Relaxed structures from a DFT study of SiH adsorbed on Co/Si-terminated CoSi(100)

They can include metastable forms and reference structures, such as a clean host or a free molecule. Learned potentials proposed many of the starting structures, and made any amorphous part.

A slab (Co48HSi49), relaxed in rev-vdW-DF2 with the first 48 atoms held:
98
Lattice="12.4992 0 0 -3.1248 9.3744 0 0 0 22.5" pbc="T T F"
Co 0 2.219 6
Co 6.25 2.219 6
Co 3.125 5.344 6
Co 9.374 5.344 6
Co 0 8.469 6
Co 6.25 8.469 6
Si 0.983 0 6.055
Si 7.232 0 6.055
Si 4.107 3.125 6.055
Si 10.357 3.125 6.055
Si 0.983 6.25 6.055
Si 7.232 6.25 6.055
Si 4.687 0.58 6.874
Si 10.937 0.58 6.874
Co 2.468 1.562 6.929
Co 8.718 1.562 6.929
Si 1.562 3.704 6.874
Si 7.812 3.704 6.874
Co -0.657 4.687 6.929
Co 5.593 4.687 6.929
Si -1.562 6.829 6.874
Si 4.687 6.829 6.874
Co 2.468 7.812 6.929
Co 8.718 7.812 6.929
Co 4.687 2.468 8.21
Co 10.937 2.468 8.21
Co 1.562 5.593 8.21
Co 7.812 5.593 8.21
Co -1.562 8.718 8.21
Co 4.687 8.718 8.21
Si 0.58 1.562 8.264
Si 6.829 1.562 8.264
Si 3.704 4.687 8.264
Si 9.954 4.687 8.264
Si 0.58 7.812 8.264
Si 6.829 7.812 8.264
Co 5.344 0 9.139
Co 11.594 0 9.139
Si 3.125 0.983 9.084
Si 9.374 0.983 9.084
Co 2.219 3.125 9.139
Co 8.469 3.125 9.139
Si 0 4.107 9.084
Si 6.25 4.107 9.084
Co -0.906 6.25 9.139
Co 5.344 6.25 9.139
Si 3.125 7.232 9.084
Si 9.374 7.232 9.084
Co 0.014 2.225 10.422
Co 6.258 2.214 10.426
Co 3.135 5.344 10.425
Co 9.387 5.343 10.424
Co 0.019 8.471 10.419
Co 6.26 8.465 10.422
Si 0.981 0.008 10.486
Si 7.235 0 10.496
Si 4.103 3.124 10.496
Si 10.359 3.126 10.489
Si 7.231 6.248 10.494
Si 0.985 6.256 10.493
Si 4.687 0.572 11.311
Si 10.952 0.573 11.296
Co 2.469 1.545 11.327
Co 8.741 1.53 11.317
Si 1.568 3.713 11.303
Si 7.819 3.68 11.301
Co -0.643 4.673 11.313
Co 5.605 4.661 11.308
Si -1.555 6.81 11.303
Si 4.695 6.823 11.301
Co 2.494 7.79 11.31
Co 8.735 7.788 11.339
Co 4.729 2.492 12.61
Co 10.976 2.491 12.602
Co 1.603 5.626 12.62
Co 7.839 5.579 12.605
Co -1.464 8.711 12.588
Co 4.749 8.745 12.62
Si 6.856 1.547 12.837
Si 0.64 7.794 12.85
Si 6.866 7.805 12.843
Si 0.596 1.615 12.857
Si 10 4.644 12.85
Si 3.737 4.684 12.852
Co 2.201 3.103 13.413
Co 8.467 3.055 13.412
Co -0.941 6.24 13.445
Co 5.344 6.205 13.396
Co 2.216 9.329 13.414
Co 8.526 9.329 13.434
Si 9.497 0.941 13.487
Si 3.209 0.959 13.503
Si 0.079 4.108 13.494
Si 6.332 4.058 13.468
Si 9.381 7.064 13.479
Si 3.23 7.206 13.475
Si -2.2 8.861 14.707
H -1.472 8.814 16.017

A slab (Co48HSi49), relaxed in rev-vdW-DF2 with the first 48 atoms held:
98
Lattice="12.4992 0 0 -3.1248 9.3744 0 0 0 22.5" pbc="T T F"
Co 0 2.219 6
Co 6.25 2.219 6
Co 3.125 5.344 6
Co 9.374 5.344 6
Co 0 8.469 6
Co 6.25 8.469 6
Si 0.983 0 6.055
Si 7.232 0 6.055
Si 4.107 3.125 6.055
Si 10.357 3.125 6.055
Si 0.983 6.25 6.055
Si 7.232 6.25 6.055
Si 4.687 0.58 6.874
Si 10.937 0.58 6.874
Co 2.468 1.562 6.929
Co 8.718 1.562 6.929
Si 1.562 3.704 6.874
Si 7.812 3.704 6.874
Co -0.657 4.687 6.929
Co 5.593 4.687 6.929
Si -1.562 6.829 6.874
Si 4.687 6.829 6.874
Co 2.468 7.812 6.929
Co 8.718 7.812 6.929
Co 4.687 2.468 8.21
Co 10.937 2.468 8.21
Co 1.562 5.593 8.21
Co 7.812 5.593 8.21
Co -1.562 8.718 8.21
Co 4.687 8.718 8.21
Si 0.58 1.562 8.264
Si 6.829 1.562 8.264
Si 3.704 4.687 8.264
Si 9.954 4.687 8.264
Si 0.58 7.812 8.264
Si 6.829 7.812 8.264
Co 5.344 0 9.139
Co 11.594 0 9.139
Si 3.125 0.983 9.084
Si 9.374 0.983 9.084
Co 2.219 3.125 9.139
Co 8.469 3.125 9.139
Si 0 4.107 9.084
Si 6.25 4.107 9.084
Co -0.906 6.25 9.139
Co 5.344 6.25 9.139
Si 3.125 7.232 9.084
Si 9.374 7.232 9.084
Co 0.013 2.218 10.424
Co 6.26 2.22 10.425
Co 3.144 5.346 10.419
Co 9.384 5.34 10.422
Co 0.014 8.474 10.422
Co 6.258 8.463 10.426
Si 0.985 0.001 10.489
Si 4.11 3.131 10.493
Si 10.356 3.123 10.494
Si 7.235 6.249 10.497
Si 0.981 6.258 10.486
Si 4.103 9.373 10.496
Si 4.693 0.588 11.303
Si 10.944 0.555 11.301
Co 2.482 1.548 11.313
Co 8.73 1.536 11.308
Si 1.57 3.685 11.303
Si 7.82 3.698 11.301
Co -0.639 4.663 11.339
Co 5.619 4.665 11.31
Si -1.547 6.822 11.296
Si 4.687 6.821 11.311
Co 2.469 7.795 11.327
Co 8.741 7.779 11.317
Co 4.728 2.501 12.619
Co 10.963 2.454 12.605
Co 1.661 5.586 12.587
Co 7.874 5.62 12.62
Co -1.524 8.741 12.602
Co 4.729 8.742 12.61
Si 3.765 4.668 12.849
Si 9.991 4.679 12.843
Si 6.856 7.796 12.838
Si 0.625 1.519 12.851
Si 6.861 1.558 12.852
Si 0.596 7.864 12.857
Co 2.183 3.115 13.445
Co 8.468 3.08 13.397
Co -0.849 6.204 13.434
Co 5.341 6.204 13.414
Co 8.467 9.304 13.412
Co 2.2 9.353 13.413
Si 9.457 0.933 13.468
Si 3.204 0.983 13.494
Si 0.006 3.938 13.479
Si 6.355 4.081 13.475
Si 3.21 7.209 13.503
Si 9.497 7.191 13.487
Si 0.925 5.734 14.703
H 1.651 5.687 16.015

A slab (Co48HSi49), relaxed in rev-vdW-DF2 with the first 48 atoms held:
98
Lattice="12.4992 0 0 -3.1248 9.3744 0 0 0 22.5" pbc="T T F"
Co 0 2.219 6
Co 6.25 2.219 6
Co 3.125 5.344 6
Co 9.374 5.344 6
Co 0 8.469 6
Co 6.25 8.469 6
Si 0.983 0 6.055
Si 7.232 0 6.055
Si 4.107 3.125 6.055
Si 10.357 3.125 6.055
Si 0.983 6.25 6.055
Si 7.232 6.25 6.055
Si 4.687 0.58 6.874
Si 10.937 0.58 6.874
Co 2.468 1.562 6.929
Co 8.718 1.562 6.929
Si 1.562 3.704 6.874
Si 7.812 3.704 6.874
Co -0.657 4.687 6.929
Co 5.593 4.687 6.929
Si -1.562 6.829 6.874
Si 4.687 6.829 6.874
Co 2.468 7.812 6.929
Co 8.718 7.812 6.929
Co 4.687 2.468 8.21
Co 10.937 2.468 8.21
Co 1.562 5.593 8.21
Co 7.812 5.593 8.21
Co -1.562 8.718 8.21
Co 4.687 8.718 8.21
Si 0.58 1.562 8.264
Si 6.829 1.562 8.264
Si 3.704 4.687 8.264
Si 9.954 4.687 8.264
Si 0.58 7.812 8.264
Si 6.829 7.812 8.264
Co 5.344 0 9.139
Co 11.594 0 9.139
Si 3.125 0.983 9.084
Si 9.374 0.983 9.084
Co 2.219 3.125 9.139
Co 8.469 3.125 9.139
Si 0 4.107 9.084
Si 6.25 4.107 9.084
Co -0.906 6.25 9.139
Co 5.344 6.25 9.139
Si 3.125 7.232 9.084
Si 9.374 7.232 9.084
Co 0.011 2.222 10.433
Co 6.266 2.216 10.429
Co 3.137 5.339 10.423
Co 9.386 5.351 10.429
Co 0.01 8.464 10.423
Co 6.262 8.463 10.415
Si 0.982 0.002 10.494
Si 4.112 3.126 10.493
Si 10.355 3.135 10.475
Si 7.236 6.247 10.497
Si 0.982 6.251 10.492
Si 4.107 9.372 10.489
Si 4.691 0.569 11.301
Si 10.936 0.576 11.306
Co 2.496 1.536 11.303
Co 8.741 1.534 11.321
Si 1.569 3.699 11.305
Si 7.831 3.689 11.316
Co -0.642 4.667 11.317
Co 5.622 4.653 11.317
Si -1.561 6.826 11.309
Si 4.698 6.802 11.299
Co 2.485 7.785 11.31
Co 8.722 7.808 11.331
Co 4.736 2.491 12.61
Co 10.998 2.497 12.611
Co 1.613 5.619 12.607
Co 7.866 5.612 12.62
Co -1.521 8.734 12.615
Co 4.711 8.702 12.601
Si 0.657 1.537 12.844
Si 6.846 1.561 12.841
Si 3.739 4.673 12.845
Si 9.986 4.698 12.839
Si 0.609 7.8 12.841
Si 6.872 7.783 12.844
Co 2.216 3.078 13.403
Co 8.5 3.058 13.434
Co -0.916 6.208 13.413
Co 5.349 6.187 13.406
Co 2.212 9.323 13.4
Si 9.296 0.85 13.485
Si 3.224 0.954 13.479
Si 0.102 4.079 13.492
Si 6.367 4.061 13.487
Si 3.213 7.18 13.472
Si 9.461 7.217 13.516
Co 8.481 9.36 13.458
Si 11.049 1.729 14.724
H 11.132 2.354 16.079

A slab (Co48HSi49), relaxed in rev-vdW-DF2 with the first 48 atoms held:
98
Lattice="12.4992 0 0 -3.1248 9.3744 0 0 0 22.5" pbc="T T F"
Co 0 2.219 6
Co 6.25 2.219 6
Co 3.125 5.344 6
Co 9.374 5.344 6
Co 0 8.469 6
Co 6.25 8.469 6
Si 0.983 0 6.055
Si 7.232 0 6.055
Si 4.107 3.125 6.055
Si 10.357 3.125 6.055
Si 0.983 6.25 6.055
Si 7.232 6.25 6.055
Si 4.687 0.58 6.874
Si 10.937 0.58 6.874
Co 2.468 1.562 6.929
Co 8.718 1.562 6.929
Si 1.562 3.704 6.874
Si 7.812 3.704 6.874
Co -0.657 4.687 6.929
Co 5.593 4.687 6.929
Si -1.562 6.829 6.874
Si 4.687 6.829 6.874
Co 2.468 7.812 6.929
Co 8.718 7.812 6.929
Co 4.687 2.468 8.21
Co 10.937 2.468 8.21
Co 1.562 5.593 8.21
Co 7.812 5.593 8.21
Co -1.562 8.718 8.21
Co 4.687 8.718 8.21
Si 0.58 1.562 8.264
Si 6.829 1.562 8.264
Si 3.704 4.687 8.264
Si 9.954 4.687 8.264
Si 0.58 7.812 8.264
Si 6.829 7.812 8.264
Co 5.344 0 9.139
Co 11.594 0 9.139
Si 3.125 0.983 9.084
Si 9.374 0.983 9.084
Co 2.219 3.125 9.139
Co 8.469 3.125 9.139
Si 0 4.107 9.084
Si 6.25 4.107 9.084
Co -0.906 6.25 9.139
Co 5.344 6.25 9.139
Si 3.125 7.232 9.084
Si 9.374 7.232 9.084
Co 0.008 2.216 10.41
Co 6.263 2.217 10.428
Co 3.129 5.332 10.428
Co 9.38 5.353 10.43
Co 0.025 8.456 10.413
Co 6.261 8.469 10.426
Si 4.111 3.126 10.491
Si 10.351 3.14 10.488
Si 0.983 6.234 10.498
Si 7.229 6.261 10.509
Si -2.125 9.349 10.453
Si 4.11 9.37 10.5
Si 4.711 0.562 11.299
Si 10.928 0.576 11.311
Co 2.526 1.536 11.28
Co 8.73 1.541 11.316
Si 1.558 3.681 11.341
Si 7.813 3.707 11.303
Co -0.652 4.674 11.325
Co 5.599 4.657 11.317
Si -1.567 6.821 11.306
Si 4.69 6.809 11.306
Co 2.488 7.769 11.312
Co 8.718 7.826 11.335
Si 0.636 1.485 12.568
Co 4.729 2.484 12.62
Co 10.972 2.491 12.586
Co 1.588 5.578 12.628
Co 7.855 5.636 12.626
Co -1.501 8.733 12.575
Co 4.747 8.725 12.616
Si 0.621 7.787 12.839
Si 6.862 1.545 12.852
Si 3.69 4.608 12.87
Si 9.973 4.705 12.856
Si 6.885 7.822 12.918
Co 8.46 3.086 13.405
Co 5.324 6.186 13.401
Co -0.955 6.269 13.427
Co 2.234 9.308 13.396
Co 11.639 0.07 13.496
Si 3.253 0.9 13.467
Si 9.453 0.965 13.49
Co 2.156 2.929 13.542
Si 6.347 4.073 13.466
Si 3.217 7.17 13.468
Si 9.448 7.272 13.511
Si -0.008 4.188 13.58
Si -0.111 2.099 14.808
H 1.652 2.273 14.925

A slab (Co48HSi49), relaxed in rev-vdW-DF2 with the first 48 atoms held:
98
Lattice="12.4992 0 0 -3.1248 9.3744 0 0 0 22.5" pbc="T T F"
Co 0 2.219 6
Co 6.25 2.219 6
Co 3.125 5.344 6
Co 9.374 5.344 6
Co 0 8.469 6
Co 6.25 8.469 6
Si 0.983 0 6.055
Si 7.232 0 6.055
Si 4.107 3.125 6.055
Si 10.357 3.125 6.055
Si 0.983 6.25 6.055
Si 7.232 6.25 6.055
Si 4.687 0.58 6.874
Si 10.937 0.58 6.874
Co 2.468 1.562 6.929
Co 8.718 1.562 6.929
Si 1.562 3.704 6.874
Si 7.812 3.704 6.874
Co -0.657 4.687 6.929
Co 5.593 4.687 6.929
Si -1.562 6.829 6.874
Si 4.687 6.829 6.874
Co 2.468 7.812 6.929
Co 8.718 7.812 6.929
Co 4.687 2.468 8.21
Co 10.937 2.468 8.21
Co 1.562 5.593 8.21
Co 7.812 5.593 8.21
Co -1.562 8.718 8.21
Co 4.687 8.718 8.21
Si 0.58 1.562 8.264
Si 6.829 1.562 8.264
Si 3.704 4.687 8.264
Si 9.954 4.687 8.264
Si 0.58 7.812 8.264
Si 6.829 7.812 8.264
Co 5.344 0 9.139
Co 11.594 0 9.139
Si 3.125 0.983 9.084
Si 9.374 0.983 9.084
Co 2.219 3.125 9.139
Co 8.469 3.125 9.139
Si 0 4.107 9.084
Si 6.25 4.107 9.084
Co -0.906 6.25 9.139
Co 5.344 6.25 9.139
Si 3.125 7.232 9.084
Si 9.374 7.232 9.084
Co 0.014 2.227 10.423
Co 6.259 2.212 10.428
Co 3.136 5.343 10.427
Co 9.388 5.343 10.422
Co 0.024 8.472 10.415
Co 6.262 8.466 10.424
Si 0.983 0.016 10.462
Si 4.103 3.12 10.501
Si 10.36 3.126 10.492
Si 7.229 6.244 10.496
Si 0.988 6.252 10.493
Si 4.111 9.371 10.5
Si 4.688 0.569 11.317
Si 10.963 0.564 11.316
Co 2.484 1.544 11.32
Co 8.745 1.524 11.318
Si 1.567 3.711 11.309
Si 7.822 3.675 11.304
Co -0.647 4.68 11.322
Co 5.605 4.656 11.312
Si -1.548 6.805 11.299
Si 4.698 6.822 11.306
Co 2.498 7.787 11.311
Co 8.718 7.792 11.332
Co -1.499 8.71 12.526
Co 4.721 2.482 12.62
Co 10.984 2.487 12.604
Co 1.6 5.627 12.623
Co 7.846 5.571 12.606
Co 4.763 8.746 12.63
Si 6.849 1.542 12.835
Si 0.607 1.581 12.806
Si 0.621 7.806 12.826
Si 10.008 4.642 12.875
Si 3.731 4.675 12.857
Si 6.879 7.799 12.874
Co 8.475 3.04 13.415
Co 2.189 3.091 13.413
Co 5.345 6.2 13.399
Si 9.407 7.082 13.435
Co 2.211 9.323 13.42
Si 3.182 0.937 13.546
Si 9.528 0.927 13.479
Si 6.334 4.047 13.469
Si 0.074 4.11 13.507
Co -0.943 6.26 13.47
Si 3.232 7.205 13.476
Co 8.597 9.276 13.489
Si -1.885 8.685 14.854
H 12.104 0.137 14.998
